Relaxed structures from a DFT study of these cases:
- bis(ethylcyclopentadienyl)ruthenium adsorbed on a full inhibitor layer of butylamine (bound by BuNH2 → C4H10N* + ½ H2; 6.1 per nm²) on bare Cu(111)
- the reaction Ru(EtCp)2 → C14H17Ru* + H* (by C-H scission; Ru(EtCp)2 = bis(ethylcyclopentadienyl)ruthenium) at a full inhibitor layer of butylamine (bound by BuNH2 → C4H10N* + ½ H2; 6.1 per nm²) on bare Cu(111)
- the reaction Ru(EtCp)2 → Ru(EtCp)* + EtCp* (Ru(EtCp)2 = bis(ethylcyclopentadienyl)ruthenium) at a full inhibitor layer of butylamine (bound by BuNH2 → C4H10N* + ½ H2; 6.1 per nm²) on bare Cu(111)
- the reaction [C4H10N]* + Ru(EtCp)2 → EtCp* + [C4H10N]Ru(EtCp) (Ru(EtCp)2 = bis(ethylcyclopentadienyl)ruthenium) at a full inhibitor layer of butylamine (bound by BuNH2 → C4H10N* + ½ H2; 6.1 per nm²) on bare Cu(111)
- bis(ethylcyclopentadienyl)ruthenium adsorbed on a full inhibitor layer of butylamine (bound by BuNH2 → C4H10N* + ½ H2; 6.1 per nm²), less one molecule per cell, on bare Cu(111)
- the reaction Ru(EtCp)2 → C14H17Ru* + H* (by C-H scission; Ru(EtCp)2 = bis(ethylcyclopentadienyl)ruthenium) at a full inhibitor layer of butylamine (bound by BuNH2 → C4H10N* + ½ H2; 6.1 per nm²), less one molecule per cell, on bare Cu(111)
- the reaction [C4H10N]* + Ru(EtCp)2 → EtCp* + [C4H10N]Ru(EtCp) (Ru(EtCp)2 = bis(ethylcyclopentadienyl)ruthenium) at a full inhibitor layer of butylamine (bound by BuNH2 → C4H10N* + ½ H2; 6.1 per nm²), less one molecule per cell, on bare Cu(111)
- the reaction Ru(EtCp)2 → Ru(EtCp)* + EtCp* (Ru(EtCp)2 = bis(ethylcyclopentadienyl)ruthenium) at a full inhibitor layer of butylamine (bound by BuNH2 → C4H10N* + ½ H2; 6.1 per nm²), less one molecule per cell, on bare Cu(111)

They can include metastable forms and reference structures, such as a clean host or a free molecule. Learned potentials proposed many of the starting structures, and made any amorphous part.

A slab (C50Cu108H108N9Ru), relaxed in r2SCAN+rVV10 with the first 54 atoms held:
276
Lattice="13.0813 0 0 -6.5407 11.3288 0 0 0 32.5" pbc="T T F"
Cu 2.907 0 6
Cu 7.267 0 6
Cu 11.628 0 6
Cu 0.727 1.259 6
Cu 5.087 1.259 6
Cu 9.448 1.259 6
Cu -1.454 2.518 6
Cu 2.907 2.518 6
Cu 7.267 2.518 6
Cu 0.727 3.776 6
Cu 5.087 3.776 6
Cu 9.448 3.776 6
Cu -1.454 5.035 6
Cu 2.907 5.035 6
Cu 7.267 5.035 6
Cu -3.634 6.294 6
Cu 0.727 6.294 6
Cu 5.087 6.294 6
Cu -1.454 7.553 6
Cu 2.907 7.553 6
Cu 7.267 7.553 6
Cu -3.634 8.811 6
Cu 0.727 8.811 6
Cu 5.087 8.811 6
Cu -5.814 10.07 6
Cu -1.453 10.07 6
Cu 2.907 10.07 6
Cu 1.454 0 8.056
Cu 5.814 0 8.056
Cu 10.174 0 8.056
Cu -0.727 1.259 8.056
Cu 3.634 1.259 8.056
Cu 7.994 1.259 8.056
Cu 1.454 2.518 8.056
Cu 5.814 2.518 8.056
Cu 10.174 2.518 8.056
Cu -0.727 3.776 8.056
Cu 3.634 3.776 8.056
Cu 7.994 3.776 8.056
Cu -2.907 5.035 8.056
Cu 1.454 5.035 8.056
Cu 5.814 5.035 8.056
Cu -0.727 6.294 8.056
Cu 3.634 6.294 8.056
Cu 7.994 6.294 8.056
Cu -2.907 7.553 8.056
Cu 1.454 7.553 8.056
Cu 5.814 7.553 8.056
Cu -5.087 8.811 8.056
Cu -0.727 8.811 8.056
Cu 3.634 8.811 8.056
Cu -2.907 10.07 8.056
Cu 1.454 10.07 8.056
Cu 5.814 10.07 8.056
Cu 4.332 0.02 10.12
Cu 8.694 0.02 10.12
Cu 13.054 0.019 10.122
Cu 2.167 1.235 10.077
Cu 6.528 1.237 10.075
Cu 10.889 1.235 10.076
Cu 0.032 2.502 10.121
Cu 4.392 2.504 10.12
Cu 8.754 2.503 10.121
Cu 2.152 3.796 10.121
Cu 6.513 3.797 10.121
Cu 10.874 3.796 10.121
Cu -0.013 5.01 10.076
Cu 4.347 5.012 10.076
Cu 8.709 5.012 10.076
Cu -2.148 6.279 10.122
Cu 2.212 6.278 10.119
Cu 6.573 6.28 10.121
Cu -0.028 7.572 10.119
Cu 4.333 7.572 10.121
Cu 8.694 7.573 10.123
Cu -2.193 8.788 10.076
Cu 2.167 8.788 10.074
Cu 6.528 8.788 10.077
Cu -4.328 10.055 10.122
Cu 0.031 10.056 10.119
Cu 4.393 10.055 10.12
Cu 2.901 2.505 11.996
Cu 7.263 2.508 11.995
Cu 11.622 2.504 11.996
Cu 0.72 6.279 11.994
Cu 5.083 6.281 11.996
Cu 9.443 6.283 11.997
Cu -1.46 10.059 11.995
Cu 2.902 10.056 11.994
Cu 7.262 10.057 11.997
Cu 2.922 0.014 12.242
Cu 7.285 0.015 12.235
Cu 11.644 0.013 12.241
Cu 0.733 1.279 12.242
Cu 5.092 1.28 12.235
Cu 9.455 1.28 12.24
Cu 0.743 3.789 12.241
Cu 5.104 3.791 12.239
Cu 9.465 3.791 12.241
Cu -1.447 5.055 12.242
Cu 2.913 5.055 12.24
Cu 7.275 5.057 12.242
Cu -1.437 7.567 12.241
Cu 2.924 7.564 12.234
Cu 7.286 7.568 12.242
Cu -3.625 8.833 12.244
Cu 0.732 8.834 12.232
Cu 5.094 8.83 12.242
N 1.789 0.579 13.785
N 6.157 0.59 13.773
N 10.505 0.57 13.781
N -0.396 4.345 13.783
N 3.97 4.355 13.781
N 8.341 4.372 13.783
N -2.56 8.145 13.786
N 1.78 8.122 13.768
N 6.152 8.132 13.784
H -0.865 3.536 14.175
H 3.502 3.547 14.178
H 7.872 3.568 14.187
H -3.031 7.343 14.189
H 1.305 7.317 14.16
H 5.684 7.323 14.18
H -5.223 11.102 14.182
H -0.846 11.114 14.181
H 3.494 11.09 14.172
H 3.361 1.532 14.84
H 7.728 1.555 14.818
H 6.191 2.437 14.813
H 5.545 5.294 14.846
H 9.918 5.326 14.831
H 4.015 6.187 14.847
H 8.38 6.208 14.845
H -0.979 9.096 14.83
H 3.35 9.068 14.831
H 7.72 9.082 14.847
H -2.515 9.98 14.848
C 2.268 1.402 14.907
C 6.635 1.43 14.882
C 10.981 1.385 14.911
H 12.076 1.502 14.858
H 1.821 2.408 14.857
H 10.546 2.396 14.857
C 0.08 5.162 14.91
C 4.451 5.176 14.904
C 8.825 5.201 14.9
H 1.174 5.287 14.852
H -0.361 6.171 14.859
C 2.258 8.936 14.897
C -2.072 8.972 14.902
C 6.627 8.955 14.908
H 1.809 9.942 14.858
H 6.182 9.961 14.855
C 10.607 0.748 16.24
C 1.921 0.764 16.243
C 6.278 0.818 16.226
C -0.282 4.524 16.243
C 4.085 4.546 16.239
C 8.476 4.571 16.238
H 2.344 7.27 16.234
C -2.418 8.345 16.243
C 1.911 8.28 16.223
C 6.27 8.319 16.242
H 0.832 0.623 16.289
H 9.515 0.625 16.272
H 5.19 0.671 16.263
H 0.146 3.513 16.273
H 4.503 3.531 16.269
H 8.911 3.563 16.271
H -1.372 4.394 16.282
H 2.993 4.425 16.279
H 7.387 4.433 16.283
H -1.992 7.333 16.273
H 6.708 7.312 16.277
H 0.822 8.143 16.269
H -3.508 8.218 16.297
H 5.181 8.177 16.279
H -4.182 11.086 16.273
H 0.183 11.144 16.283
H 4.485 11.062 16.269
H -0.925 1.636 17.441
C 6.721 1.639 17.428
H 3.468 1.7 17.408
H 7.806 1.791 17.385
H 10.662 2.541 17.426
H 1.949 2.561 17.426
H 6.278 2.639 17.371
H 1.269 5.441 17.418
H -3.058 5.499 17.411
H 5.644 5.45 17.413
H -0.239 6.32 17.428
H 4.142 6.343 17.42
H 8.509 6.37 17.418
H 3.466 9.189 17.395
H -5.275 9.254 17.422
H -0.85 9.258 17.402
H -2.355 10.146 17.418
H 1.948 10.052 17.445
H 6.288 10.118 17.421
C 11.066 1.523 17.467
C 2.383 1.555 17.459
C 0.182 5.309 17.463
C 4.555 5.329 17.457
C 8.937 5.362 17.455
C 2.381 9.044 17.451
C -1.938 9.134 17.454
C 6.72 9.112 17.461
C 6.351 0.982 18.749
H 6.82 -0.001 18.841
H 5.269 0.839 18.831
H 9.558 0.753 18.824
C 2.019 0.882 18.776
C 10.646 0.857 18.77
H 0.23 3.636 18.847
H 8.996 3.693 18.844
C -0.2 4.64 18.777
C 4.167 4.666 18.773
C 8.557 4.692 18.77
H 2.445 7.332 18.784
H -1.885 7.468 18.847
C 2.024 8.342 18.754
C 6.338 8.443 18.776
C -2.313 8.472 18.774
H -4.077 11.213 18.844
H 0.935 0.761 18.87
H 4.599 3.664 18.853
H -1.285 4.537 18.866
H 3.081 4.56 18.854
H 7.472 4.578 18.855
H 6.78 7.445 18.852
H 0.939 8.248 18.865
H 5.254 8.327 18.859
H -3.399 8.372 18.871
H 4.527 11.18 18.857
H 10.972 1.432 19.64
H 2.367 1.463 19.633
H 6.673 1.585 19.603
H 0.154 5.215 19.636
H 4.51 5.249 19.631
H 8.901 5.273 19.629
H 2.397 8.89 19.619
H -1.952 9.049 19.628
H 6.678 9.026 19.635
H 8.537 0.649 21.15
H -0.199 7.324 21.125
H -0.329 10.597 21.099
C 0.619 10.237 21.472
C 1.848 10.967 21.496
C 0.849 8.934 22.02
C -0.161 7.833 22.097
C 2.848 10.118 22.062
H 6.034 1.615 22.224
H -1.151 8.279 22.24
H 3.885 10.375 22.215
C 2.234 8.869 22.382
H 4.555 2.49 22.656
H 2.732 8.019 22.823
H 1.049 6.278 23.009
C 5.476 2.058 23.051
H -0.683 6.071 23.245
C 0.115 6.812 23.192
H 6.075 2.874 23.458
Ru 1.266 10.454 23.529
H 4.503 0.247 23.702
C 5.173 1.008 24.113
H 0.197 7.306 24.163
H 8.006 1.866 24.509
C 6.386 0.324 24.663
C 7.698 0.879 24.816
H 4.627 1.478 24.942
H -0.951 9.643 25.241
C -0.114 10.324 25.2
C 1.996 11.23 25.434
H 9.58 0.025 25.679
C 1.209 10.063 25.673
H 1.552 9.149 26.132

A slab (C50Cu108H108N9Ru), relaxed in r2SCAN+rVV10 with the first 54 atoms held:
276
Lattice="13.0813 0 0 -6.5407 11.3288 0 0 0 32.5" pbc="T T F"
Cu 2.907 0 6
Cu 7.267 0 6
Cu 11.628 0 6
Cu 0.727 1.259 6
Cu 5.087 1.259 6
Cu 9.448 1.259 6
Cu -1.454 2.518 6
Cu 2.907 2.518 6
Cu 7.267 2.518 6
Cu 0.727 3.776 6
Cu 5.087 3.776 6
Cu 9.448 3.776 6
Cu -1.454 5.035 6
Cu 2.907 5.035 6
Cu 7.267 5.035 6
Cu -3.634 6.294 6
Cu 0.727 6.294 6
Cu 5.087 6.294 6
Cu -1.454 7.553 6
Cu 2.907 7.553 6
Cu 7.267 7.553 6
Cu -3.634 8.811 6
Cu 0.727 8.811 6
Cu 5.087 8.811 6
Cu -5.814 10.07 6
Cu -1.453 10.07 6
Cu 2.907 10.07 6
Cu 1.454 0 8.056
Cu 5.814 0 8.056
Cu 10.174 0 8.056
Cu -0.727 1.259 8.056
Cu 3.634 1.259 8.056
Cu 7.994 1.259 8.056
Cu 1.454 2.518 8.056
Cu 5.814 2.518 8.056
Cu 10.174 2.518 8.056
Cu -0.727 3.776 8.056
Cu 3.634 3.776 8.056
Cu 7.994 3.776 8.056
Cu -2.907 5.035 8.056
Cu 1.454 5.035 8.056
Cu 5.814 5.035 8.056
Cu -0.727 6.294 8.056
Cu 3.634 6.294 8.056
Cu 7.994 6.294 8.056
Cu -2.907 7.553 8.056
Cu 1.454 7.553 8.056
Cu 5.814 7.553 8.056
Cu -5.087 8.811 8.056
Cu -0.727 8.811 8.056
Cu 3.634 8.811 8.056
Cu -2.907 10.07 8.056
Cu 1.454 10.07 8.056
Cu 5.814 10.07 8.056
Cu 4.331 0.02 10.12
Cu 8.694 0.019 10.119
Cu 13.053 0.019 10.12
Cu 2.167 1.235 10.076
Cu 6.527 1.236 10.075
Cu 10.888 1.235 10.075
Cu 0.032 2.503 10.12
Cu 4.392 2.503 10.121
Cu 8.752 2.503 10.12
Cu 2.152 3.797 10.121
Cu 6.512 3.797 10.121
Cu 10.873 3.796 10.119
Cu -0.013 5.012 10.076
Cu 4.346 5.012 10.076
Cu 8.707 5.012 10.076
Cu -2.149 6.28 10.12
Cu 2.212 6.279 10.122
Cu 6.572 6.279 10.122
Cu -0.029 7.573 10.121
Cu 4.331 7.572 10.123
Cu 8.692 7.573 10.122
Cu -2.194 8.788 10.076
Cu 2.167 8.788 10.076
Cu 6.527 8.787 10.076
Cu -4.329 10.055 10.122
Cu 0.031 10.056 10.12
Cu 4.392 10.054 10.121
Cu 2.898 2.504 11.996
Cu 7.259 2.506 11.995
Cu 11.621 2.505 11.994
Cu 0.72 6.282 11.996
Cu 5.079 6.28 11.997
Cu 9.44 6.282 11.996
Cu -1.462 10.058 11.996
Cu 2.901 10.057 11.996
Cu 7.259 10.056 11.996
Cu 2.92 0.013 12.242
Cu 7.287 0.019 12.232
Cu 11.641 0.011 12.237
Cu 0.729 1.278 12.234
Cu 5.089 1.275 12.238
Cu 9.453 1.282 12.236
Cu 0.742 3.791 12.239
Cu 5.101 3.789 12.239
Cu 9.464 3.791 12.235
Cu -1.45 5.057 12.235
Cu 2.911 5.056 12.241
Cu 7.272 5.054 12.242
Cu -1.438 7.568 12.238
Cu 2.92 7.567 12.245
Cu 7.283 7.566 12.241
Cu -3.628 8.832 12.245
Cu 0.732 8.835 12.237
Cu 5.092 8.829 12.242
N 1.777 0.575 13.778
N 6.153 0.577 13.772
N 10.505 0.576 13.776
N -0.397 4.357 13.777
N 3.966 4.352 13.781
N 8.336 4.354 13.779
N -2.567 8.131 13.784
N 1.782 8.137 13.783
N 6.148 8.127 13.783
H -0.864 3.549 14.172
H 3.497 3.545 14.176
H 7.876 3.542 14.176
H -3.033 7.322 14.18
H 1.304 7.334 14.176
H 5.685 7.316 14.178
H -5.233 11.097 14.175
H -0.825 11.083 14.172
H 3.488 11.104 14.175
H 12.085 1.516 14.831
H 3.328 1.557 14.835
H 1.774 2.406 14.849
H 6.21 2.431 14.791
H 10.555 2.409 14.841
H 9.909 5.303 14.838
H -0.368 6.191 14.841
H 4.024 6.186 14.842
H 3.338 9.111 14.84
H 6.178 9.959 14.849
C 2.238 1.408 14.9
C 6.616 1.412 14.892
C 10.991 1.398 14.896
H 7.715 1.5 14.878
C 0.072 5.182 14.902
C 4.448 5.171 14.905
C 8.816 5.176 14.902
H 1.166 5.304 14.853
H 5.544 5.276 14.856
H 8.371 6.183 14.852
C -2.079 8.947 14.909
C 2.249 8.96 14.912
C 6.619 8.951 14.908
H -0.984 9.056 14.852
H 7.713 9.075 14.855
H -2.507 9.961 14.854
H 1.782 9.958 14.876
H 5.083 0.72 16.211
C 1.899 0.765 16.236
C 6.177 0.827 16.224
C 10.633 0.77 16.232
C 4.063 4.549 16.239
C 8.461 4.537 16.235
C -0.304 4.55 16.233
C -2.45 8.317 16.243
C 1.92 8.298 16.241
C 6.25 8.32 16.241
H 0.817 0.582 16.268
H 9.541 0.652 16.282
H 0.115 3.535 16.263
H 4.463 3.526 16.271
H 8.897 3.529 16.267
H -1.395 4.428 16.264
H 2.97 4.447 16.274
H 7.372 4.397 16.272
H -2.042 7.298 16.27
H 2.383 7.302 16.256
H 6.68 7.31 16.279
H 0.836 8.128 16.284
H -3.543 8.208 16.283
H 5.16 8.188 16.273
H -4.165 11.105 16.279
H 0.04 11.138 16.308
H 4.508 11.083 16.264
C 2.313 1.585 17.45
C 6.592 1.638 17.442
C 11.111 1.555 17.446
H -0.881 1.665 17.405
H 3.389 1.782 17.405
H 1.832 2.569 17.405
H 10.708 2.573 17.402
H 6.207 2.659 17.352
H 5.634 5.42 17.422
H -3.084 5.468 17.421
H 1.245 5.461 17.413
H -0.266 6.335 17.435
H 4.155 6.347 17.413
H 8.478 6.331 17.422
H -0.88 9.191 17.428
H -5.294 9.252 17.422
H 3.439 9.264 17.42
H -2.367 10.11 17.429
H 6.269 10.117 17.423
H 7.684 1.732 17.465
C 0.159 5.325 17.458
C 4.543 5.324 17.458
C 8.912 5.324 17.457
C -1.971 9.089 17.465
C 2.36 9.079 17.472
C 6.702 9.11 17.462
H 1.888 10.07 17.466
H 5.013 0.917 18.746
C 6.103 1.012 18.741
H 9.618 0.777 18.803
C 1.97 0.905 18.768
C 10.703 0.9 18.757
H 0.204 3.631 18.817
H 8.98 3.653 18.843
H 7.442 4.511 18.831
C -0.218 4.639 18.766
H 3.04 4.584 18.841
C 8.526 4.645 18.765
C 4.128 4.678 18.774
H 2.485 7.367 18.802
H -3.467 8.335 18.848
C -2.38 8.425 18.774
C 2.024 8.359 18.771
C 6.319 8.439 18.775
H -4.077 11.261 18.849
H 6.519 0.009 18.864
H 0.893 0.731 18.854
H 4.548 3.672 18.872
H -1.303 4.543 18.863
H -1.963 7.416 18.851
H 6.762 7.441 18.85
H 0.943 8.217 18.871
H 5.234 8.321 18.855
H 4.6 11.231 18.86
H 2.28 1.51 19.624
H 11.012 1.493 19.621
H 6.388 1.605 19.612
H 0.147 5.198 19.63
H 8.843 5.227 19.633
H 4.464 5.266 19.631
H 2.362 8.918 19.646
H -2.033 8.996 19.639
H 6.655 9.021 19.635
H 8.28 0.646 20.595
H -0.148 7.277 20.926
H -0.363 10.309 20.922
H 6.393 4.141 21.074
C 1.682 11.151 21.288
H 7.574 2.863 21.399
C 0.572 10.269 21.461
H 1.227 6.658 21.837
H 5.178 2.179 21.932
C 6.851 3.539 21.861
C 0.187 6.983 21.922
H -0.414 6.13 22.244
C 2.71 10.747 22.195
H 3.676 11.215 22.306
H 7.4 4.216 22.517
C 0.902 9.315 22.477
C 5.792 2.758 22.628
C 0.059 8.155 22.897
C 2.23 9.615 22.922
H -0.988 8.468 22.956
H 5.11 3.465 23.117
Ru 0.93 11.323 23.319
C 6.342 1.83 23.667
H 2.769 9.075 23.686
H 0.35 7.842 23.903
H 4.656 0.387 23.952
H 8.376 2.649 24.135
C 5.644 0.717 24.239
C 7.607 1.919 24.334
C 6.468 0.127 25.245
C 7.687 0.87 25.302
H -0.324 10.6 25.853
H 8.519 0.676 25.961

A slab (C46Cu108H98N8Ru), relaxed in r2SCAN+rVV10 with the first 54 atoms held:
261
Lattice="13.0813 0 0 -6.5407 11.3288 0 0 0 32.5" pbc="T T F"
Cu 2.907 0 6
Cu 7.267 0 6
Cu 11.628 0 6
Cu 0.727 1.259 6
Cu 5.087 1.259 6
Cu 9.448 1.259 6
Cu -1.454 2.518 6
Cu 2.907 2.518 6
Cu 7.267 2.518 6
Cu 0.727 3.776 6
Cu 5.087 3.776 6
Cu 9.448 3.776 6
Cu -1.454 5.035 6
Cu 2.907 5.035 6
Cu 7.267 5.035 6
Cu -3.634 6.294 6
Cu 0.727 6.294 6
Cu 5.087 6.294 6
Cu -1.454 7.553 6
Cu 2.907 7.553 6
Cu 7.267 7.553 6
Cu -3.634 8.811 6
Cu 0.727 8.811 6
Cu 5.087 8.811 6
Cu -5.814 10.07 6
Cu -1.453 10.07 6
Cu 2.907 10.07 6
Cu 1.454 0 8.056
Cu 5.814 0 8.056
Cu 10.174 0 8.056
Cu -0.727 1.259 8.056
Cu 3.634 1.259 8.056
Cu 7.994 1.259 8.056
Cu 1.454 2.518 8.056
Cu 5.814 2.518 8.056
Cu 10.174 2.518 8.056
Cu -0.727 3.776 8.056
Cu 3.634 3.776 8.056
Cu 7.994 3.776 8.056
Cu -2.907 5.035 8.056
Cu 1.454 5.035 8.056
Cu 5.814 5.035 8.056
Cu -0.727 6.294 8.056
Cu 3.634 6.294 8.056
Cu 7.994 6.294 8.056
Cu -2.907 7.553 8.056
Cu 1.454 7.553 8.056
Cu 5.814 7.553 8.056
Cu -5.087 8.811 8.056
Cu -0.727 8.811 8.056
Cu 3.634 8.811 8.056
Cu -2.907 10.07 8.056
Cu 1.454 10.07 8.056
Cu 5.814 10.07 8.056
Cu 4.328 0.02 10.126
Cu 8.698 0.009 10.139
Cu 13.047 0.021 10.122
Cu 2.164 1.236 10.077
Cu 6.532 1.232 10.084
Cu 10.889 1.237 10.079
Cu 0.031 2.51 10.124
Cu 4.394 2.5 10.123
Cu 8.756 2.5 10.122
Cu 2.155 3.791 10.123
Cu 6.516 3.792 10.123
Cu 10.88 3.799 10.12
Cu -0.003 5.026 10.1
Cu 4.347 5.007 10.079
Cu 8.709 5.011 10.075
Cu -2.153 6.28 10.119
Cu 2.199 6.262 10.114
Cu 6.572 6.274 10.123
Cu -0.034 7.553 10.112
Cu 4.359 7.562 10.081
Cu 8.689 7.573 10.119
Cu -2.196 8.789 10.077
Cu 2.175 8.8 10.055
Cu 6.521 8.789 10.082
Cu -4.337 10.057 10.119
Cu 0.011 10.074 10.083
Cu 4.381 10.055 10.141
Cu 2.9 2.507 11.998
Cu 7.265 2.493 12
Cu 11.623 2.508 12.002
Cu 5.076 6.281 11.996
Cu 9.446 6.287 11.994
Cu -1.454 10.06 11.998
Cu 7.242 10.051 11.997
Cu 0.765 6.359 12.078
Cu 2.905 7.565 12.11
Cu 0.742 8.817 12.111
Cu 2.868 9.999 12.061
Cu 2.916 0.017 12.232
Cu 11.628 0.002 12.24
Cu 0.723 1.282 12.238
Cu 9.45 1.263 12.232
Cu 0.75 3.808 12.24
Cu 5.106 3.787 12.241
Cu 9.474 3.79 12.231
Cu -1.431 5.075 12.227
Cu 7.279 5.051 12.236
Cu -1.418 7.586 12.245
Cu 7.275 7.563 12.239
Cu -3.637 8.833 12.229
Cu 5.096 1.269 12.251
Cu 2.914 5.076 12.256
Cu 5.064 8.81 12.262
Cu 0.74 11.311 12.263
N 1.767 0.549 13.769
N 10.477 0.536 13.778
N 6.155 0.591 13.799
N 3.963 4.326 13.78
N -0.361 4.418 13.772
N 8.355 4.376 13.77
N 6.14 8.089 13.784
N -2.578 8.156 13.765
H 3.482 3.516 14.154
H -0.841 3.629 14.192
H 7.891 3.574 14.182
H -3.016 7.335 14.168
H 5.661 7.285 14.176
H -5.237 11.059 14.151
H -0.829 11.112 14.22
H 3.465 11.06 14.187
H 12.042 1.535 14.798
H 7.753 1.557 14.8
H 1.821 2.371 14.848
H 6.218 2.441 14.826
H 10.493 2.392 14.804
H 9.945 5.316 14.811
H 1.191 5.473 14.764
H 8.42 6.222 14.81
H -0.375 6.272 14.814
H -2.512 10.014 14.779
C 2.235 1.352 14.911
H 3.333 1.448 14.882
C 6.662 1.435 14.892
C 10.952 1.392 14.878
C 4.426 5.121 14.931
C 8.85 5.21 14.878
C 0.111 5.286 14.868
H 5.518 5.26 14.874
H 3.972 6.124 14.912
C 6.593 8.916 14.914
C -2.113 8.992 14.884
H -1.013 9.069 14.875
H 7.685 9.051 14.864
H 6.141 9.919 14.857
H 0.728 0.623 16.246
C 1.822 0.72 16.231
C 10.627 0.796 16.238
H 4.482 3.41 16.206
C 4.075 4.43 16.239
C 8.485 4.599 16.221
C -0.178 4.653 16.219
H -3.651 8.313 16.206
C 6.226 8.275 16.244
C -2.557 8.409 16.213
H 9.542 0.631 16.301
H 5.257 0.676 16.317
C 6.341 0.843 16.257
H 8.89 3.579 16.255
H 0.328 3.679 16.273
H 2.983 4.319 16.293
H -1.254 4.44 16.28
H 7.394 4.494 16.266
H 6.667 7.268 16.278
H -2.163 7.387 16.289
H 5.137 8.133 16.277
H 1.568 8.977 16.309
H -4.324 11.024 16.262
H 4.551 11.132 16.305
H 0.269 11.181 16.335
H 2.654 7.732 16.925
C 2.245 8.725 17.131
H 3.073 9.437 17.121
H 6.353 2.719 17.297
H 10.636 2.651 17.33
H -0.263 6.491 17.312
H 3.379 1.584 17.434
C 6.783 1.72 17.421
C 11.083 1.653 17.411
H -0.915 1.807 17.353
H 7.869 1.859 17.382
H 1.896 2.506 17.423
H 5.659 5.299 17.407
C 8.971 5.381 17.432
H -3.02 5.491 17.381
C 0.23 5.516 17.403
H 1.307 5.721 17.352
H 8.568 6.399 17.395
H -5.328 9.233 17.416
C -2.123 9.208 17.432
H -1.035 9.336 17.414
H 6.216 10.061 17.441
H -2.545 10.219 17.379
C 2.288 1.483 17.462
C 4.579 5.133 17.491
C 6.671 9.064 17.467
H 4.133 6.131 17.565
H 0.684 8.042 18.453
C 1.513 8.753 18.473
H 1.067 9.74 18.623
H 4.753 3.355 18.723
C -0.116 4.888 18.748
C -2.541 8.543 18.736
H 0.778 0.737 18.834
C 1.867 0.826 18.77
H 9.636 0.917 18.844
H 5.314 0.978 18.841
C 10.721 1.037 18.754
C 6.391 1.16 18.78
H 9.014 3.722 18.834
C 4.284 4.34 18.758
H 7.5 4.625 18.839
H -1.191 4.699 18.827
C 8.586 4.725 18.752
H 6.78 7.384 18.835
H -2.092 7.549 18.827
H -3.627 8.414 18.785
C 6.315 8.373 18.775
H 11.167 0.045 18.867
H 0.392 3.927 18.876
H 3.209 4.179 18.881
H 5.235 8.233 18.866
H -4.259 11.147 18.859
H 6.891 0.208 18.973
H 2.205 1.404 19.633
H 11.06 1.655 19.589
H 6.662 1.842 19.59
H 4.65 4.857 19.647
H 8.936 5.309 19.606
H 0.175 5.534 19.581
H 2.519 6.209 19.578
C 2.395 8.44 19.637
H 6.647 8.951 19.64
H -2.237 9.131 19.603
C 2.817 7.134 20.045
C 3.017 9.379 20.52
H 2.894 10.451 20.48
H -0.677 10.29 20.708
H -1.053 7.501 20.98
C 3.691 7.268 21.168
C 3.812 8.659 21.464
H 4.173 6.461 21.699
Ru 1.725 8.062 21.679
C -0.42 7.72 21.827
C -0.67 10.318 21.801
H 4.082 0.219 21.915
H -2.774 9.812 22.011
H 0.001 11.136 22.082
C -0.119 9.03 22.323
H 4.404 9.09 22.257
C -2.083 10.602 22.313
H 0.234 5.688 22.507
C 0.262 6.76 22.635
H -2.1 10.66 23.403
C 0.746 8.864 23.452
C 0.984 7.469 23.643
H 1.153 9.666 24.05
H 1.602 7.028 24.41
